Relaxed surfaces of Zr3N (R-3c)

Miller indices refer to the conventional cell with roughly a = 5.7 Å, c = 15.7 Å. A slab's termination, or an adsorbate's site, needn't be the most stable one. Unless it was free, the lattice is the bulk crystal's, which may come from another functional.

A (01-12) slab with Zr12 beyond the crystal's formula (8 N and 36 Zr atoms), relaxed in r2SCAN:
44
Lattice="6.1785 0 0 0 11.3439 0 0 0 27.4961" pbc="T T F"
Zr 0.26 1.031 7.753
Zr 3.356 1.856 7.76
Zr 2.515 4.62 8.94
Zr 5.599 9.597 8.906
Zr 2.393 10.469 8.943
Zr 5.488 3.74 8.969
N 0.473 0.027 9.656
N 3.567 2.84 9.683
Zr 4.704 0.975 10.316
Zr 1.617 1.883 10.307
Zr 4.598 6.575 10.272
Zr 1.509 7.624 10.296
Zr 3.834 9.355 11.62
Zr 3.86 3.718 11.7
Zr 0.744 4.808 11.661
Zr 0.755 10.488 11.663
Zr 2.888 6.661 13.091
Zr 5.979 7.488 13.11
Zr 2.93 1.005 13.185
Zr 6.014 1.863 13.179
N 0.972 0 13.748
N 0.972 5.672 13.748
N 4.055 8.489 13.704
N 4.067 2.855 13.792
Zr 2.108 9.481 14.317
Zr 5.191 10.339 14.311
Zr 2.142 3.856 14.386
Zr 5.233 4.683 14.405
Zr 1.188 0.856 15.833
Zr 1.199 6.536 15.836
Zr 4.261 7.625 15.796
Zr 4.287 1.989 15.876
Zr 0.434 3.72 17.201
Zr 3.523 4.769 17.224
Zr 0.326 9.461 17.189
Zr 3.418 10.368 17.18
N 4.555 8.504 17.813
N 1.47 11.317 17.84
Zr 2.633 7.604 18.527
Zr 5.728 0.875 18.553
Zr 2.523 1.747 18.59
Zr 5.606 6.724 18.556
Zr 4.765 9.488 19.737
Zr 1.683 10.313 19.743

A (01-12) slab with Zr8 beyond the crystal's formula (8 N and 32 Zr atoms), relaxed in r2SCAN:
40
Lattice="6.1785 0 0 0 11.3439 0 0 0 26.2361" pbc="T T F"
Zr 1.119 9.502 7.849
Zr 4.209 10.349 7.849
Zr 0.246 0.769 9.018
Zr 3.335 7.738 9.018
Zr 3.35 1.839 9.058
Zr 0.261 6.669 9.058
Zr 5.544 3.819 10.374
Zr 2.454 4.689 10.374
Zr 5.521 9.467 10.495
Zr 2.432 10.385 10.495
N 3.577 2.855 10.951
N 0.488 5.653 10.951
N 0.47 0.014 11.107
N 3.559 8.494 11.107
Zr 4.72 1.007 11.637
Zr 1.631 7.501 11.637
Zr 1.626 1.87 11.682
Zr 4.715 6.638 11.682
Zr 3.849 3.686 13.059
Zr 0.76 4.822 13.059
Zr 3.787 9.358 13.177
Zr 0.697 10.494 13.177
Zr 2.921 0.966 14.554
Zr 6.005 1.829 14.599
Zr 2.915 6.679 14.599
Zr 6.01 7.542 14.554
N 4.076 2.822 15.129
N 0.987 5.686 15.129
N 4.058 8.527 15.285
N 0.969 11.325 15.285
Zr 2.115 3.795 15.741
Zr 5.204 4.713 15.741
Zr 2.092 9.491 15.862
Zr 5.181 10.361 15.862
Zr 1.197 0.997 17.178
Zr 4.3 2.067 17.218
Zr 1.211 6.441 17.218
Zr 4.286 7.511 17.178
Zr 0.338 3.83 18.387
Zr 3.427 4.677 18.387

A (01-12) slab with Zr2 beyond the crystal's formula (6 N and 20 Zr atoms), relaxed in r2SCAN:
26
Lattice="5.672 0 0 0 6.1785 0 0 0 27.4961" pbc="T T F"
Zr 4.648 0.316 7.691
Zr 3.86 3.405 7.691
Zr 0.955 2.414 8.956
Zr 1.881 5.503 8.956
N 0.016 0.488 9.56
N 2.82 3.578 9.56
Zr 3.812 1.664 10.244
Zr 4.696 4.753 10.244
Zr 0.868 0.73 11.658
Zr 1.968 3.82 11.658
Zr 4.686 2.908 13.133
Zr 3.822 5.997 13.133
N 0 0.972 13.748
N 2.836 4.061 13.748
Zr 1.85 2.124 14.363
Zr 0.986 5.213 14.363
Zr 4.804 1.213 15.838
Zr 3.704 4.302 15.838
Zr 1.86 0.279 17.252
Zr 0.976 3.369 17.252
N 5.656 1.455 17.936
N 2.852 4.544 17.936
Zr 3.791 2.619 18.54
Zr 4.717 5.708 18.54
Zr 1.024 1.627 19.805
Zr 1.812 4.716 19.805

A (01-12) slab with Zr10 beyond the crystal's formula (10 N and 40 Zr atoms), relaxed in r2SCAN:
50
Lattice="5.672 0 0 0 12.357 0 0 0 27.4961" pbc="T T F"
Zr 4.725 0.227 7.741
Zr 3.882 3.39 7.698
Zr 4.69 6.475 7.68
Zr 3.859 9.559 7.737
Zr 1.893 5.512 8.945
Zr 0.861 8.643 8.882
Zr 1.909 11.685 8.95
Zr 0.972 2.388 8.951
N 2.829 3.579 9.55
N 0.022 0.466 9.619
N 0.031 6.677 9.555
Zr 4.704 4.755 10.24
Zr 3.833 1.663 10.255
Zr 3.825 7.826 10.264
Zr 4.834 10.864 10.332
Zr 0.861 6.934 11.638
Zr 0.888 0.755 11.673
Zr 1.976 3.825 11.653
Zr 1.958 9.971 11.672
Zr 4.68 2.901 13.143
Zr 3.822 6.004 13.12
Zr 4.681 9.096 13.149
Zr 3.829 12.185 13.152
N 2.836 4.061 13.748
N 0.001 7.146 13.735
N 2.836 10.239 13.748
N 5.671 0.976 13.761
Zr 1.843 8.293 14.344
Zr 0.991 11.383 14.347
Zr 1.85 2.117 14.376
Zr 0.991 5.22 14.353
Zr 3.696 4.297 15.843
Zr 4.784 7.366 15.823
Zr 3.714 10.508 15.824
Zr 4.811 1.188 15.858
Zr 1.847 0.296 17.232
Zr 1.839 6.458 17.241
Zr 0.838 9.614 17.164
Zr 0.967 3.367 17.256
N 5.641 1.444 17.941
N 2.843 4.543 17.947
N 5.65 7.656 17.878
Zr 4.7 5.733 18.545
Zr 3.763 8.793 18.546
Zr 3.779 2.61 18.551
Zr 4.811 11.835 18.614
Zr 0.982 1.647 19.816
Zr 1.79 4.732 19.798
Zr 0.947 7.895 19.755
Zr 1.813 10.919 19.759

A (01-12) slab with Zr6 beyond the crystal's formula (10 N and 36 Zr atoms), relaxed in r2SCAN:
46
Lattice="6.1785 0 0 0 11.3439 0 0 0 27.4961" pbc="T T F"
Zr 0.291 1.07 7.767
Zr 3.394 1.781 7.755
Zr 2.515 4.525 8.915
Zr 5.495 3.711 8.972
Zr 5.451 9.582 8.957
Zr 2.383 10.366 8.988
N 3.585 8.515 9.454
N 0.484 0 9.626
N 3.582 2.797 9.686
Zr 4.571 6.654 10.188
Zr 1.627 7.641 10.194
Zr 4.728 0.962 10.33
Zr 1.634 1.848 10.318
Zr 3.867 3.723 11.701
Zr 0.752 4.784 11.651
Zr 3.805 9.36 11.658
Zr 0.733 10.454 11.669
Zr 2.872 6.658 13.091
Zr 5.973 7.49 13.094
Zr 2.925 0.996 13.179
Zr 6.016 1.86 13.154
N 0.972 0 13.748
N 0.972 5.672 13.748
N 4.051 8.485 13.712
N 4.071 2.859 13.784
Zr 2.106 9.484 14.343
Zr 5.197 10.348 14.317
Zr 2.149 3.854 14.402
Zr 5.249 4.686 14.405
Zr 1.21 0.89 15.827
Zr 4.317 1.984 15.838
Zr 1.191 6.56 15.845
Zr 4.254 7.621 15.795
Zr 0.309 9.495 17.178
Zr 3.393 10.382 17.166
Zr 0.316 3.703 17.302
Zr 3.55 4.689 17.308
N 4.54 8.547 17.81
N 1.459 0 17.87
N 4.536 2.829 18.042
Zr 5.739 0.978 18.508
Zr 2.67 1.762 18.539
Zr 2.627 7.633 18.524
Zr 5.607 6.819 18.581
Zr 4.728 9.563 19.742
Zr 1.652 10.274 19.729

A (01-12) slab with Zr6 beyond the crystal's formula (4 N and 18 Zr atoms), relaxed in r2SCAN:
22
Lattice="5.672 0 0 0 6.1785 0 0 0 26.2361" pbc="T T F"
Zr 1.986 0.981 7.841
Zr 0.85 4.07 7.841
Zr 4.924 0.264 8.948
Zr 3.584 3.353 8.948
Zr 0.999 2.439 10.444
Zr 1.837 5.529 10.444
N 5.65 0.472 11.046
N 2.858 3.561 11.046
Zr 3.819 1.591 11.642
Zr 4.689 4.681 11.642
Zr 0.825 0.729 13.118
Zr 2.011 3.818 13.118
Zr 4.689 2.955 14.594
Zr 3.819 6.044 14.594
N 5.65 0.985 15.19
N 2.858 4.074 15.19
Zr 1.837 2.107 15.792
Zr 0.999 5.196 15.792
Zr 4.924 1.194 17.288
Zr 3.584 4.283 17.288
Zr 1.986 0.476 18.396
Zr 0.85 3.566 18.396

A (01-12) slab with Zr8 beyond the crystal's formula (4 N and 20 Zr atoms), relaxed in r2SCAN:
24
Lattice="5.672 0 0 0 6.1785 0 0 0 27.4961" pbc="T T F"
Zr 4.746 0.197 7.729
Zr 3.855 3.334 7.753
Zr 0.861 2.431 8.876
Zr 1.916 5.506 8.94
N 0.029 0.467 9.607
Zr 3.829 1.631 10.28
Zr 4.836 4.68 10.321
Zr 0.872 0.771 11.649
Zr 1.964 3.8 11.668
Zr 3.827 6.011 13.142
Zr 4.681 2.915 13.157
N 0 0.972 13.748
N 2.836 4.061 13.748
Zr 0.991 5.207 14.339
Zr 1.845 2.111 14.354
Zr 4.8 1.172 15.847
Zr 3.708 4.322 15.829
Zr 1.843 0.312 17.216
Zr 0.836 3.442 17.175
N 5.643 1.476 17.889
Zr 3.756 2.615 18.557
Zr 4.811 5.69 18.62
Zr 1.817 4.788 19.744
Zr 0.926 1.746 19.767

A (01-12) slab with Zr18 beyond the crystal's formula (6 N and 36 Zr atoms), relaxed in r2SCAN:
42
Lattice="6.1785 0 0 0 11.3439 0 0 0 27.4961" pbc="T T F"
Zr 0.13 1.023 7.793
Zr 3.289 1.947 7.864
Zr 5.472 3.734 8.947
Zr 2.385 10.59 8.919
Zr 2.475 4.66 9.006
Zr 5.581 9.581 8.96
N 0.449 0.047 9.67
Zr 4.59 6.499 10.304
Zr 1.518 7.62 10.287
Zr 4.638 0.846 10.411
Zr 1.532 1.923 10.36
Zr 3.849 9.308 11.586
Zr 3.846 3.726 11.697
Zr 0.776 4.793 11.675
Zr 0.787 10.5 11.662
Zr 2.895 6.659 13.094
Zr 5.985 7.485 13.1
Zr 2.927 1.026 13.211
Zr 6.004 1.864 13.196
N 0.972 0 13.748
N 0.972 5.672 13.748
N 4.058 8.485 13.701
N 4.063 2.859 13.795
Zr 2.118 9.48 14.3
Zr 5.194 10.318 14.285
Zr 2.136 3.859 14.396
Zr 5.226 4.685 14.402
Zr 1.156 0.844 15.834
Zr 1.167 6.551 15.821
Zr 4.275 7.618 15.799
Zr 4.272 2.036 15.91
Zr 0.411 9.421 17.136
Zr 3.483 10.498 17.085
Zr 0.425 3.724 17.209
Zr 3.532 4.845 17.192
N 1.494 11.297 17.826
Zr 2.541 1.763 18.536
Zr 5.646 6.684 18.49
Zr 2.649 7.61 18.549
Zr 5.736 0.754 18.577
Zr 4.833 9.397 19.632
Zr 1.813 10.321 19.703

A (01-12) slab (12 N and 36 Zr atoms), relaxed in r2SCAN:
48
Lattice="6.1785 0 0 0 11.3439 0 0 0 27.4961" pbc="T T F"
Zr 0.312 1.128 7.779
Zr 3.414 1.741 7.791
Zr 5.484 3.79 9.041
Zr 2.365 4.554 9.017
Zr 5.446 9.651 8.956
Zr 2.388 10.393 8.987
N 3.609 8.537 9.405
N 0.52 5.652 9.457
N 0.489 0.021 9.639
N 3.585 2.829 9.676
Zr 4.767 6.684 10.008
Zr 1.68 7.509 10.043
Zr 1.648 1.856 10.338
Zr 4.733 0.977 10.361
Zr 3.797 9.361 11.621
Zr 3.832 3.748 11.739
Zr 0.69 4.804 11.685
Zr 0.755 10.432 11.677
Zr 2.884 6.637 13.022
Zr 5.982 7.509 13.058
Zr 2.912 1.004 13.2
Zr 5.99 1.866 13.172
N 0.972 0 13.748
N 0.972 5.672 13.748
N 4.054 8.474 13.678
N 4.068 2.87 13.818
Zr 2.132 9.478 14.324
Zr 5.209 10.34 14.296
Zr 2.139 3.835 14.438
Zr 5.237 4.707 14.474
Zr 1.188 0.912 15.819
Zr 1.253 6.54 15.812
Zr 4.29 7.595 15.757
Zr 4.324 1.983 15.875
Zr 3.389 10.367 17.135
Zr 0.295 9.488 17.158
Zr 0.263 3.835 17.454
Zr 3.355 4.66 17.488
N 4.537 8.515 17.82
N 1.454 11.323 17.857
N 1.423 5.692 18.039
N 4.513 2.807 18.092
Zr 5.733 0.951 18.509
Zr 2.675 1.693 18.54
Zr 5.757 6.79 18.48
Zr 2.637 7.554 18.455
Zr 4.707 9.603 19.705
Zr 1.631 10.216 19.717

A (01-12) slab with Zr10 beyond the crystal's formula (8 N and 34 Zr atoms), relaxed in r2SCAN:
42
Lattice="8.3872 0 0 0.7157 8.3566 0 0 0 26.2361" pbc="T T F"
Zr 3.761 1.979 7.763
Zr 6.608 3.361 7.888
Zr 2.963 7.546 7.95
Zr 1.132 3.589 8.998
Zr 4.197 4.792 8.968
Zr 5.718 7.88 9.012
Zr 8.095 0.757 9.053
Zr 6.999 5.067 10.371
Zr 1.507 6.583 10.425
Zr 2.498 0.92 10.459
Zr 5.358 2.325 10.489
N 0.715 4.507 10.928
N 0.369 0.312 11.109
N 4.596 0.266 11.065
N 4.899 4.456 11.051
Zr 4.471 6.595 11.565
Zr 8.351 2.45 11.663
Zr 2.796 3.886 11.668
Zr 7.373 8.047 11.697
Zr 4.144 1.069 13.124
Zr 5.674 4.095 13.112
Zr 8.691 5.28 13.065
Zr 1.843 8.24 13.171
Zr 3.162 5.473 14.539
Zr 7.023 1.278 14.568
Zr 1.468 2.713 14.573
Zr 6.063 6.925 14.672
N 1.063 4.851 15.127
N 4.919 0.708 15.185
N 5.222 4.897 15.171
N 0.716 0.657 15.308
Zr 4.461 2.839 15.747
Zr 7.32 4.244 15.777
Zr 0.64 6.938 15.811
Zr 2.819 0.097 15.865
Zr 0.3 1.575 17.238
Zr 1.724 4.406 17.183
Zr 4.816 5.64 17.224
Zr 5.621 0.372 17.268
Zr 3.211 1.803 18.348
Zr 7.571 5.974 18.286
Zr 6.058 3.184 18.473

A (01-12) slab with Zr22 beyond the crystal's formula (6 N and 40 Zr atoms), relaxed in r2SCAN:
46
Lattice="5.672 0 0 0 12.357 0 0 0 27.4961" pbc="T T F"
Zr 4.71 6.364 7.732
Zr 4.827 0.11 7.827
Zr 3.769 3.208 7.839
Zr 3.759 9.487 7.768
Zr 0.783 8.642 8.844
Zr 0.806 2.427 8.92
Zr 1.884 5.515 8.939
Zr 2.115 11.719 8.894
N 5.671 6.659 9.602
Zr 3.745 1.588 10.345
Zr 4.805 4.688 10.323
Zr 3.797 7.805 10.288
Zr 4.812 10.864 10.352
Zr 0.849 6.956 11.639
Zr 0.895 0.739 11.678
Zr 1.955 3.81 11.666
Zr 1.984 10.008 11.664
Zr 3.824 6.011 13.15
Zr 4.684 2.927 13.166
Zr 4.682 9.101 13.157
Zr 3.827 12.196 13.163
N 5.67 0.97 13.746
N 2.836 4.061 13.748
N 2.836 10.239 13.748
N 0.002 7.151 13.751
Zr 1.848 2.11 14.346
Zr 0.988 5.195 14.33
Zr 1.845 8.283 14.333
Zr 0.99 11.378 14.339
Zr 3.717 4.312 15.83
Zr 4.777 7.383 15.819
Zr 3.688 10.471 15.832
Zr 4.823 1.165 15.857
Zr 0.86 9.615 17.145
Zr 1.875 0.317 17.208
Zr 0.867 3.433 17.173
Zr 1.927 6.533 17.151
N 0.001 1.463 17.895
Zr 3.788 2.607 18.557
Zr 4.866 5.694 18.576
Zr 3.557 8.759 18.602
Zr 4.889 11.836 18.652
Zr 1.903 4.913 19.657
Zr 0.845 8.012 19.669
Zr 1.913 10.991 19.728
Zr 0.962 1.758 19.764

A (01-12) slab with Zr14 beyond the crystal's formula (2 N and 20 Zr atoms), relaxed in r2SCAN:
22
Lattice="5.672 0 0 0 6.1785 0 0 0 27.4961" pbc="T T F"
Zr 4.782 0.136 7.831
Zr 3.726 3.225 7.831
Zr 0.766 2.464 8.895
Zr 2.07 5.553 8.895
Zr 3.725 1.619 10.342
Zr 4.783 4.708 10.342
Zr 0.883 0.75 11.671
Zr 1.953 3.839 11.671
Zr 4.683 2.93 13.161
Zr 3.825 6.02 13.161
N 0 0.972 13.748
N 2.836 4.061 13.748
Zr 1.847 2.102 14.335
Zr 0.989 5.191 14.335
Zr 4.789 1.193 15.825
Zr 3.719 4.282 15.825
Zr 1.947 0.324 17.154
Zr 0.889 3.414 17.154
Zr 3.602 2.568 18.601
Zr 4.906 5.657 18.601
Zr 0.89 1.807 19.665
Zr 1.946 4.896 19.665

A (01-12) slab with Zr24 beyond the crystal's formula (4 N and 36 Zr atoms), relaxed in r2SCAN:
40
Lattice="6.1785 0 0 0 11.3439 0 0 0 27.4961" pbc="T T F"
Zr 0.069 0.922 7.903
Zr 3.173 1.929 7.896
Zr 5.445 3.573 8.998
Zr 2.422 4.676 9.035
Zr 5.508 9.517 8.993
Zr 2.371 10.617 8.958
Zr 4.569 6.504 10.305
Zr 1.481 7.688 10.329
Zr 4.626 0.818 10.431
Zr 1.55 2.015 10.416
Zr 3.858 9.319 11.61
Zr 0.769 10.488 11.647
Zr 3.861 3.733 11.705
Zr 0.764 4.832 11.66
Zr 2.897 6.665 13.091
Zr 5.989 7.489 13.117
Zr 2.926 1.011 13.213
Zr 6.016 1.853 13.185
N 0.972 0 13.748
N 0.972 5.672 13.748
N 4.053 8.491 13.709
N 4.068 2.853 13.787
Zr 2.106 9.491 14.311
Zr 5.196 10.333 14.283
Zr 2.132 3.855 14.379
Zr 5.224 4.679 14.405
Zr 1.174 0.856 15.849
Zr 1.179 6.512 15.836
Zr 4.261 7.611 15.791
Zr 4.263 2.025 15.886
Zr 0.393 9.328 17.08
Zr 3.495 10.526 17.065
Zr 0.462 3.656 17.167
Zr 3.552 4.84 17.191
Zr 5.751 0.726 18.538
Zr 2.613 1.826 18.503
Zr 5.699 6.668 18.461
Zr 2.676 7.771 18.498
Zr 4.948 9.414 19.6
Zr 1.874 10.422 19.593

A (01-12) slab with Zr26 beyond the crystal's formula (4 N and 38 Zr atoms), relaxed in r2SCAN:
42
Lattice="8.3872 0 0 0.7157 8.3566 0 0 0 27.4961" pbc="T T F"
Zr 0.996 3.703 7.841
Zr 3.925 5.039 7.816
Zr 5.676 7.77 7.94
Zr 5.265 2.347 8.931
Zr 1.523 6.38 8.927
Zr 2.391 1.028 8.957
Zr 6.822 5.242 9.033
Zr 8.244 2.558 10.333
Zr 2.828 3.768 10.348
Zr 7.457 8.022 10.324
Zr 4.347 6.697 10.384
Zr 4.178 1.15 11.639
Zr 5.685 3.992 11.698
Zr 8.687 5.335 11.668
Zr 1.89 8.247 11.665
Zr 6.047 6.895 13.13
Zr 7.008 1.241 13.162
Zr 1.476 2.712 13.155
Zr 3.186 5.422 13.153
N 0.716 0.657 13.748
N 4.909 0.657 13.748
N 1.074 4.835 13.748
N 5.267 4.835 13.748
Zr 2.811 0.073 14.334
Zr 7.348 4.249 14.343
Zr 0.671 6.958 14.341
Zr 4.487 2.776 14.367
Zr 0.257 1.424 15.832
Zr 1.847 4.335 15.828
Zr 4.85 5.678 15.798
Zr 5.641 0.164 15.857
Zr 6.187 2.973 17.112
Zr 7.706 5.903 17.148
Zr 3.077 1.648 17.172
Zr 2.29 7.113 17.163
Zr 7.427 0.286 18.539
Zr 3.712 4.429 18.463
Zr 0.624 3.29 18.569
Zr 5.269 7.324 18.565
Zr 4.858 1.901 19.556
Zr 6.609 4.631 19.68
Zr 1.151 5.968 19.655
